Relaxed point defects in Ti4CN3 (R-3m)

Each is one defect in a periodic cell, named by the atoms that it adds and removes. Nearby atoms may have rearranged, and its site needn't be the most stable one. Unless it was free, the lattice is the bulk crystal's, which may come from another functional.

One N vacancy (C12N35Ti48), relaxed in r2SCAN:
95
Lattice="9.0236 5.2098 0 0 -10.4195 0 3.0079 -3.4732 -9.841" pbc="T T T"
C 4.512 -11.29 -9.838
C 10.528 -6.079 -9.839
C 9.024 -3.474 -9.839
C 7.519 -0.868 -9.84
C 10.528 -0.866 -9.839
Ti 6.012 -6.946 -8.656
Ti 3.008 -12.159 -8.615
Ti 4.522 -9.557 -8.612
Ti 7.513 -9.552 -8.612
Ti 3.008 -6.947 -8.607
Ti 9.014 -6.933 -8.608
Ti 4.501 -4.346 -8.609
Ti 7.526 -4.344 -8.611
Ti 10.535 -4.34 -8.63
Ti 6.025 -1.739 -8.626
Ti 9.028 -1.737 -8.615
Ti 10.521 0.875 -8.628
N 3.007 -10.414 -7.341
N 6.014 -10.42 -7.345
N 4.514 -7.813 -7.344
N 7.52 -7.816 -7.343
N 10.533 -7.816 -7.348
N 3.007 -5.205 -7.348
N 6.022 -5.213 -7.341
N 9.027 -5.209 -7.346
N 4.507 -2.605 -7.348
N 7.519 -2.605 -7.345
N 10.524 -2.604 -7.344
N 9.019 -0.005 -7.341
Ti 2.999 -8.672 -6.116
Ti 6.016 -8.672 -6.147
Ti 4.52 -6.068 -6.133
Ti 7.522 -6.089 -6.118
Ti 10.533 -6.088 -6.134
Ti 3.012 -3.475 -6.097
Ti 6.003 -3.471 -6.133
Ti 9.018 -3.478 -6.146
Ti 4.501 -0.874 -6.132
Ti 7.505 -0.87 -6.118
Ti 10.535 -0.854 -6.136
Ti 9.045 1.728 -6.132
N 1.504 -9.548 -4.919
N 4.514 -9.547 -4.92
N 6.017 -6.95 -4.916
N 3.008 -6.949 -4.923
N 9.02 -6.946 -4.922
N 1.506 -4.341 -4.911
N 4.511 -4.341 -4.914
N 7.522 -4.342 -4.92
N 3.008 -1.738 -4.915
N 6.019 -1.735 -4.921
N 9.023 -1.739 -4.921
N 7.516 0.869 -4.92
Ti 3.003 -5.282 -3.758
Ti 1.443 -2.567 -3.757
Ti 4.576 -2.569 -3.758
Ti 3.008 -10.447 -3.703
Ti 1.498 -7.801 -3.697
Ti 4.517 -7.8 -3.701
Ti 7.53 -7.827 -3.703
Ti 5.997 -5.197 -3.71
Ti 9.046 -5.209 -3.704
Ti 7.509 -2.621 -3.698
Ti 6 -0.008 -3.697
Ti 9.045 0.013 -3.701
N 3.008 -8.681 -2.502
N 1.505 -6.071 -2.488
N 4.512 -6.07 -2.49
N 7.522 -6.079 -2.503
N 6.008 -3.478 -2.488
N 9.023 -3.475 -2.492
N 1.51 -0.873 -2.487
N 4.504 -0.872 -2.488
N 7.518 -0.87 -2.501
N 6.017 1.738 -2.495
N 9.031 1.734 -2.489
Ti 1.495 -9.546 -1.226
Ti 6.01 -6.96 -1.224
Ti 3.007 -6.919 -1.222
Ti 1.434 -4.382 -1.196
Ti 4.581 -4.383 -1.198
Ti 7.527 -4.335 -1.225
Ti 3.012 -1.656 -1.195
Ti 5.994 -1.748 -1.224
Ti 9.025 -1.742 -1.229
Ti 4.522 0.873 -1.228
Ti 7.51 0.875 -1.227
Ti 9.046 3.458 -1.219
C 0.001 -5.209 -0.001
C 3.008 -5.203 -0.012
C 6.017 -5.209 -0.002
C 1.507 -2.606 -0.01
C 4.507 -2.607 -0.012
C -0.001 0 0
C 3.007 -0.001 0
